Relaxed structures from a DFT study of Ti(HN(CH3)2)CpN adsorbed on N/Ti-terminated TiN(100)

They can include metastable forms and reference structures, such as a clean host or a free molecule. Learned potentials proposed many of the starting structures, and made any amorphous part.

A slab (C7H12N62Ti61), relaxed in rev-vdW-DF2 with the first 60 atoms held:
142
Lattice="12.3329 0 0 -5.8037 10.882 0 0 0 25" pbc="T T F"
N 0.01 0 6
Ti 7.627 0.363 6
N 2.912 0.726 6
Ti 10.529 1.088 6
N 5.814 1.451 6
Ti 1.098 1.814 6
N 8.716 2.176 6
Ti 4 2.539 6
N -0.715 2.902 6
Ti 6.902 3.265 6
N 2.186 3.627 6
Ti 9.804 3.99 6
N 5.088 4.353 6
Ti 0.373 4.715 6
N 7.99 5.078 6
Ti 3.275 5.441 6
N -1.441 5.804 6
Ti 6.177 6.167 6
N 1.461 6.529 6
Ti -3.255 6.892 6
N 4.363 7.255 6
Ti -0.353 7.617 6
N 7.265 7.98 6
Ti 2.549 8.343 6
N -2.166 8.706 6
Ti 5.451 9.068 6
N 0.736 9.431 6
Ti -3.98 9.794 6
N 3.637 10.156 6
Ti -1.078 10.519 6
Ti 0.01 0 8.115
N 7.627 0.363 8.115
Ti 2.912 0.726 8.115
N 10.529 1.088 8.115
Ti 5.814 1.451 8.115
N 1.098 1.814 8.115
Ti 8.716 2.176 8.115
N 4 2.539 8.115
Ti -0.715 2.902 8.115
N 6.902 3.265 8.115
Ti 2.186 3.627 8.115
N 9.804 3.99 8.115
Ti 5.088 4.353 8.115
N 0.373 4.715 8.115
Ti 7.99 5.078 8.115
N 3.275 5.441 8.115
Ti -1.441 5.804 8.115
N 6.177 6.167 8.115
Ti 1.461 6.529 8.115
N -3.255 6.892 8.115
Ti 4.363 7.255 8.115
N -0.353 7.617 8.115
Ti 7.265 7.98 8.115
N 2.549 8.343 8.115
Ti -2.166 8.706 8.115
N 5.451 9.068 8.115
Ti 0.736 9.431 8.115
N -3.98 9.794 8.115
Ti 3.637 10.156 8.115
N -1.078 10.519 8.115
Ti 7.626 0.36 10.216
Ti 10.555 1.11 10.228
N 5.814 1.452 10.244
N 8.714 2.175 10.245
Ti 3.992 2.537 10.232
Ti 6.9 3.268 10.217
N 2.185 3.623 10.236
Ti 9.828 3.974 10.214
N 5.087 4.353 10.24
Ti 0.362 4.68 10.224
N 7.994 5.075 10.245
Ti 3.276 5.444 10.228
N -1.441 5.804 10.244
Ti 6.167 6.169 10.219
N 1.458 6.525 10.241
Ti -3.258 6.889 10.213
N 4.361 7.258 10.246
Ti -0.349 7.621 10.212
N 7.263 7.979 10.239
Ti 2.553 8.345 10.216
N -2.167 8.704 10.237
Ti 5.453 9.072 10.231
N 0.737 9.431 10.243
Ti -3.986 9.803 10.222
N 3.642 10.165 10.248
Ti -1.08 10.521 10.228
N 0.01 0.005 10.26
N 2.907 0.729 10.251
Ti 1.077 1.823 10.325
N -0.714 2.9 10.279
Ti 5.824 1.459 12.238
Ti 8.703 2.172 12.235
Ti 2.209 3.654 12.237
Ti 5.105 4.353 12.234
Ti 7.987 5.082 12.232
Ti -1.442 5.814 12.231
Ti 1.455 6.562 12.223
Ti 4.371 7.261 12.239
Ti 7.273 7.965 12.229
Ti -2.165 8.684 12.224
Ti 0.728 9.438 12.238
Ti 3.617 10.15 12.238
Ti 2.972 0.686 12.255
N 10.501 1.077 12.35
N 0.379 4.753 12.334
N -3.972 9.774 12.346
Ti 6.515 10.84 12.28
N 7.627 0.362 12.389
N 4.017 2.542 12.4
N 6.901 3.267 12.394
N 9.777 4.005 12.36
N 3.276 5.449 12.415
N 6.176 6.166 12.393
N -3.257 6.89 12.391
N -0.35 7.615 12.387
N 2.547 8.347 12.392
N 5.45 9.066 12.409
N -1.074 10.511 12.41
N 1.124 1.811 12.5
Ti -0.787 2.933 12.603
H 2.388 4.615 14.257
Ti 1.028 2.095 14.545
N -0.536 2.886 14.455
H 6.725 9.937 14.589
H -2.91 10.305 14.675
H 4.17 3.228 15.109
N 2.206 4.024 15.096
C -5.075 10.687 15.179
C -3.652 10.848 15.257
H 0.393 5.066 15.384
C 3.546 3.896 15.718
H 4.034 4.883 15.796
C 1.324 4.882 15.932
C 0.143 0.624 16.181
H 1.829 5.833 16.178
C 2.424 0.895 16.278
H 11.412 0.734 16.373
H 3.415 1.223 16.577
H 3.443 3.477 16.727
C 1.187 1.315 16.845
H 1.078 4.355 16.862
H 1.06 2.03 17.655

A slab (C7H12N62Ti61), relaxed in rev-vdW-DF2 with the first 60 atoms held:
142
Lattice="12.3329 0 0 -5.8037 10.882 0 0 0 25" pbc="T T F"
N 0.01 0 6
Ti 7.627 0.363 6
N 2.912 0.726 6
Ti 10.529 1.088 6
N 5.814 1.451 6
Ti 1.098 1.814 6
N 8.716 2.176 6
Ti 4 2.539 6
N -0.715 2.902 6
Ti 6.902 3.265 6
N 2.186 3.627 6
Ti 9.804 3.99 6
N 5.088 4.353 6
Ti 0.373 4.715 6
N 7.99 5.078 6
Ti 3.275 5.441 6
N -1.441 5.804 6
Ti 6.177 6.167 6
N 1.461 6.529 6
Ti -3.255 6.892 6
N 4.363 7.255 6
Ti -0.353 7.617 6
N 7.265 7.98 6
Ti 2.549 8.343 6
N -2.166 8.706 6
Ti 5.451 9.068 6
N 0.736 9.431 6
Ti -3.98 9.794 6
N 3.637 10.156 6
Ti -1.078 10.519 6
Ti 0.01 0 8.115
N 7.627 0.363 8.115
Ti 2.912 0.726 8.115
N 10.529 1.088 8.115
Ti 5.814 1.451 8.115
N 1.098 1.814 8.115
Ti 8.716 2.176 8.115
N 4 2.539 8.115
Ti -0.715 2.902 8.115
N 6.902 3.265 8.115
Ti 2.186 3.627 8.115
N 9.804 3.99 8.115
Ti 5.088 4.353 8.115
N 0.373 4.715 8.115
Ti 7.99 5.078 8.115
N 3.275 5.441 8.115
Ti -1.441 5.804 8.115
N 6.177 6.167 8.115
Ti 1.461 6.529 8.115
N -3.255 6.892 8.115
Ti 4.363 7.255 8.115
N -0.353 7.617 8.115
Ti 7.265 7.98 8.115
N 2.549 8.343 8.115
Ti -2.166 8.706 8.115
N 5.451 9.068 8.115
Ti 0.736 9.431 8.115
N -3.98 9.794 8.115
Ti 3.637 10.156 8.115
N -1.078 10.519 8.115
Ti 7.652 0.346 10.214
N 2.911 0.725 10.24
Ti 10.518 1.053 10.224
N 5.817 1.448 10.245
Ti 1.1 1.816 10.228
N 8.716 2.176 10.244
Ti 3.991 2.541 10.219
N -0.719 2.897 10.241
Ti 6.898 3.262 10.213
N 2.185 3.631 10.246
Ti 9.808 3.994 10.212
N 5.087 4.351 10.239
Ti 0.377 4.718 10.216
N 7.989 5.076 10.237
Ti 3.277 5.445 10.231
N -1.439 5.804 10.242
Ti 6.171 6.176 10.222
N 1.465 6.537 10.248
Ti -3.256 6.893 10.227
Ti -0.354 7.615 10.216
Ti 2.575 8.365 10.229
N -2.167 8.707 10.244
N 0.734 9.43 10.245
Ti -3.988 9.792 10.232
Ti -1.081 10.522 10.217
N -5.796 10.877 10.236
N 4.363 7.26 10.26
N 7.259 7.983 10.251
Ti 5.429 9.078 10.326
N 3.639 10.155 10.279
Ti 0.033 0.026 12.237
Ti 2.928 0.726 12.234
Ti 5.811 1.454 12.232
Ti 8.714 2.187 12.231
Ti -0.722 2.934 12.223
Ti 2.194 3.634 12.239
Ti 5.096 4.337 12.229
Ti 7.991 5.057 12.224
Ti -1.448 5.81 12.238
Ti 1.44 6.523 12.238
Ti -2.156 8.714 12.238
Ti 0.723 9.426 12.235
N 10.535 1.126 12.333
N 6.185 6.146 12.347
Ti 4.339 7.212 12.281
Ti 7.325 7.94 12.255
N 2.521 8.332 12.35
N 7.6 0.378 12.36
N 1.099 1.821 12.416
N 3.999 2.538 12.393
N 6.9 3.262 12.391
N 9.806 3.988 12.387
N 0.37 4.719 12.392
N 3.274 5.438 12.408
N -3.25 6.884 12.41
N -0.353 7.617 12.389
N -3.963 9.797 12.4
N -1.079 10.522 12.394
N 5.476 9.065 12.5
Ti 3.566 10.189 12.602
H 0.225 0.975 14.261
Ti 5.376 9.344 14.546
N 3.817 10.144 14.454
H 4.527 6.308 14.58
H 7.226 6.664 14.687
N 0.038 0.383 15.098
H -3.808 10.453 15.112
C 5.058 7.056 15.173
C 6.482 7.209 15.264
H 10.564 1.436 15.386
C 1.376 0.243 15.722
H 1.872 1.226 15.801
C 11.494 1.246 15.935
H -0.328 2.194 16.182
C 4.468 7.876 16.172
C 6.749 8.135 16.29
H 3.404 7.991 16.354
H 7.74 8.457 16.599
H -4.535 10.706 16.73
C 5.51 8.56 16.846
H 11.245 0.72 16.865
H 5.379 9.274 17.657

A slab (C7H12N62Ti61), relaxed in rev-vdW-DF2 with the first 60 atoms held:
142
Lattice="12.3329 0 0 -5.8037 10.882 0 0 0 25" pbc="T T F"
N 0.01 0 6
Ti 7.627 0.363 6
N 2.912 0.726 6
Ti 10.529 1.088 6
N 5.814 1.451 6
Ti 1.098 1.814 6
N 8.716 2.176 6
Ti 4 2.539 6
N -0.715 2.902 6
Ti 6.902 3.265 6
N 2.186 3.627 6
Ti 9.804 3.99 6
N 5.088 4.353 6
Ti 0.373 4.715 6
N 7.99 5.078 6
Ti 3.275 5.441 6
N -1.441 5.804 6
Ti 6.177 6.167 6
N 1.461 6.529 6
Ti -3.255 6.892 6
N 4.363 7.255 6
Ti -0.353 7.617 6
N 7.265 7.98 6
Ti 2.549 8.343 6
N -2.166 8.706 6
Ti 5.451 9.068 6
N 0.736 9.431 6
Ti -3.98 9.794 6
N 3.637 10.156 6
Ti -1.078 10.519 6
Ti 0.01 0 8.115
N 7.627 0.363 8.115
Ti 2.912 0.726 8.115
N 10.529 1.088 8.115
Ti 5.814 1.451 8.115
N 1.098 1.814 8.115
Ti 8.716 2.176 8.115
N 4 2.539 8.115
Ti -0.715 2.902 8.115
N 6.902 3.265 8.115
Ti 2.186 3.627 8.115
N 9.804 3.99 8.115
Ti 5.088 4.353 8.115
N 0.373 4.715 8.115
Ti 7.99 5.078 8.115
N 3.275 5.441 8.115
Ti -1.441 5.804 8.115
N 6.177 6.167 8.115
Ti 1.461 6.529 8.115
N -3.255 6.892 8.115
Ti 4.363 7.255 8.115
N -0.353 7.617 8.115
Ti 7.265 7.98 8.115
N 2.549 8.343 8.115
Ti -2.166 8.706 8.115
N 5.451 9.068 8.115
Ti 0.736 9.431 8.115
N -3.98 9.794 8.115
Ti 3.637 10.156 8.115
N -1.078 10.519 8.115
N 0.014 0.008 10.248
Ti 7.626 0.364 10.228
Ti 10.528 1.085 10.216
Ti 1.124 1.836 10.228
N 8.716 2.177 10.244
N -0.717 2.901 10.245
Ti 6.894 3.263 10.233
Ti 9.802 3.993 10.217
N 5.087 4.348 10.236
Ti 0.397 4.699 10.214
N 7.989 5.078 10.24
Ti 3.263 5.405 10.224
N -1.437 5.8 10.245
Ti 6.178 6.169 10.228
N 1.461 6.529 10.244
Ti -3.264 6.894 10.219
N 4.36 7.25 10.241
Ti -0.356 7.614 10.214
N 7.263 7.983 10.246
Ti 2.553 8.346 10.212
N -2.168 8.704 10.239
Ti 5.455 9.071 10.216
N 0.734 9.429 10.237
Ti -3.978 9.798 10.231
N 3.639 10.157 10.243
Ti -1.084 10.529 10.222
N 2.912 0.731 10.26
N 5.808 1.454 10.251
Ti 3.979 2.549 10.326
N 2.188 3.625 10.279
Ti 8.726 2.184 12.238
Ti -0.728 2.897 12.235
Ti 5.111 4.38 12.237
Ti 8.007 5.079 12.234
Ti -1.444 5.807 12.232
Ti 1.46 6.539 12.231
Ti 4.357 7.287 12.223
Ti 7.273 7.987 12.239
Ti -2.158 8.69 12.229
Ti 0.737 9.409 12.224
Ti 3.63 10.163 12.238
Ti 6.519 10.876 12.238
Ti 2.888 0.683 12.28
Ti 5.874 1.411 12.255
N 1.07 1.802 12.35
N 3.281 5.479 12.334
N -1.07 10.499 12.346
N 7.632 0.355 12.409
N 10.529 1.087 12.389
N 6.919 3.268 12.4
N 9.803 3.993 12.394
N 0.346 4.731 12.36
N 6.178 6.174 12.415
N -3.255 6.891 12.393
N -0.355 7.615 12.391
N 2.552 8.341 12.387
N 5.448 9.072 12.392
N -3.981 9.791 12.409
N 4.026 2.536 12.5
Ti 2.115 3.659 12.603
H 5.296 5.337 14.256
Ti 3.93 2.818 14.545
N 2.367 3.611 14.455
H -2.714 10.664 14.591
H 5.789 0.143 14.675
H 7.075 3.947 15.108
N 5.112 4.745 15.094
C 3.625 0.53 15.18
C 5.049 0.688 15.258
H 3.3 5.789 15.379
C 6.451 4.615 15.718
H 6.94 5.602 15.796
C 4.23 5.606 15.928
C 3.042 1.352 16.183
H 4.736 6.558 16.172
C 5.324 1.617 16.278
H 1.979 1.464 16.375
H 6.316 1.942 16.576
H 6.347 4.197 16.726
C 4.089 2.04 16.845
H 3.983 5.081 16.86
H 3.964 2.756 17.656

A slab (C7H12N62Ti61), relaxed in rev-vdW-DF2 with the first 60 atoms held:
142
Lattice="12.3329 0 0 -5.8037 10.882 0 0 0 25" pbc="T T F"
N 0.01 0 6
Ti 7.627 0.363 6
N 2.912 0.726 6
Ti 10.529 1.088 6
N 5.814 1.451 6
Ti 1.098 1.814 6
N 8.716 2.176 6
Ti 4 2.539 6
N -0.715 2.902 6
Ti 6.902 3.265 6
N 2.186 3.627 6
Ti 9.804 3.99 6
N 5.088 4.353 6
Ti 0.373 4.715 6
N 7.99 5.078 6
Ti 3.275 5.441 6
N -1.441 5.804 6
Ti 6.177 6.167 6
N 1.461 6.529 6
Ti -3.255 6.892 6
N 4.363 7.255 6
Ti -0.353 7.617 6
N 7.265 7.98 6
Ti 2.549 8.343 6
N -2.166 8.706 6
Ti 5.451 9.068 6
N 0.736 9.431 6
Ti -3.98 9.794 6
N 3.637 10.156 6
Ti -1.078 10.519 6
Ti 0.01 0 8.115
N 7.627 0.363 8.115
Ti 2.912 0.726 8.115
N 10.529 1.088 8.115
Ti 5.814 1.451 8.115
N 1.098 1.814 8.115
Ti 8.716 2.176 8.115
N 4 2.539 8.115
Ti -0.715 2.902 8.115
N 6.902 3.265 8.115
Ti 2.186 3.627 8.115
N 9.804 3.99 8.115
Ti 5.088 4.353 8.115
N 0.373 4.715 8.115
Ti 7.99 5.078 8.115
N 3.275 5.441 8.115
Ti -1.441 5.804 8.115
N 6.177 6.167 8.115
Ti 1.461 6.529 8.115
N -3.255 6.892 8.115
Ti 4.363 7.255 8.115
N -0.353 7.617 8.115
Ti 7.265 7.98 8.115
N 2.549 8.343 8.115
Ti -2.166 8.706 8.115
N 5.451 9.068 8.115
Ti 0.736 9.431 8.115
N -3.98 9.794 8.115
Ti 3.637 10.156 8.115
N -1.078 10.519 8.115
Ti 7.63 0.354 10.233
N 2.912 0.727 10.243
Ti 10.531 1.091 10.228
N 5.815 1.452 10.245
Ti 1.099 1.819 10.216
N 8.716 2.176 10.24
Ti 3.998 2.537 10.216
N -0.712 2.902 10.246
Ti 6.906 3.264 10.217
N 2.192 3.635 10.248
Ti 9.81 3.984 10.219
N 5.088 4.351 10.245
Ti 0.375 4.719 10.23
N 7.986 5.08 10.245
Ti 3.283 5.474 10.228
N -1.441 5.802 10.239
Ti 6.15 6.181 10.214
Ti -3.256 6.888 10.214
Ti -0.342 7.618 10.222
N 7.264 7.98 10.244
N -2.167 8.704 10.237
Ti 5.425 9.042 10.225
Ti -3.979 9.799 10.212
N 3.634 10.153 10.235
Ti -1.075 10.518 10.228
N -5.796 10.877 10.241
N 1.466 6.532 10.26
N 4.36 7.255 10.279
Ti 2.568 8.33 10.325
N 0.741 9.428 10.251
Ti 0.043 0.01 12.222
Ti 2.922 0.723 12.238
Ti 5.816 1.465 12.238
Ti 8.708 2.192 12.234
Ti -0.713 2.913 12.239
Ti 2.191 3.607 12.238
Ti 5.09 4.34 12.235
Ti 7.995 5.078 12.232
Ti -1.458 5.804 12.229
Ti 7.274 7.984 12.231
Ti -2.187 8.696 12.224
Ti 3.652 10.191 12.237
N 3.278 5.411 12.349
Ti 1.435 6.488 12.277
N -0.374 7.615 12.346
N 5.481 9.091 12.336
Ti 0.672 9.465 12.256
N 7.623 0.38 12.401
N 10.537 1.094 12.414
N 1.103 1.814 12.392
N 4 2.539 12.389
N 6.905 3.266 12.394
N 9.804 3.99 12.393
N 0.371 4.715 12.41
N 6.202 6.151 12.362
N -3.255 6.889 12.391
N -3.983 9.795 12.387
N -1.087 10.52 12.409
N 2.535 8.366 12.499
Ti 4.422 7.206 12.607
H 4.45 10.796 14.247
N 4.252 7.401 14.458
Ti 2.835 8.434 14.544
H 0.527 6.299 14.629
H -0.404 8.859 14.639
H 8.228 0.874 15.125
N 4.019 10.361 15.09
C 0.935 7.133 15.204
C 0.42 8.471 15.235
H 5.777 9.22 15.349
C 9.11 0.612 15.727
H 9.772 1.492 15.808
C 5.196 9.962 15.909
C 1.924 7.025 16.218
C 1.109 9.175 16.239
H 5.816 10.844 16.152
H 2.511 6.14 16.443
H 0.939 10.215 16.502
H 8.788 0.324 16.735
C 2.05 8.292 16.841
H 4.852 9.497 16.841
H 2.735 8.536 17.65
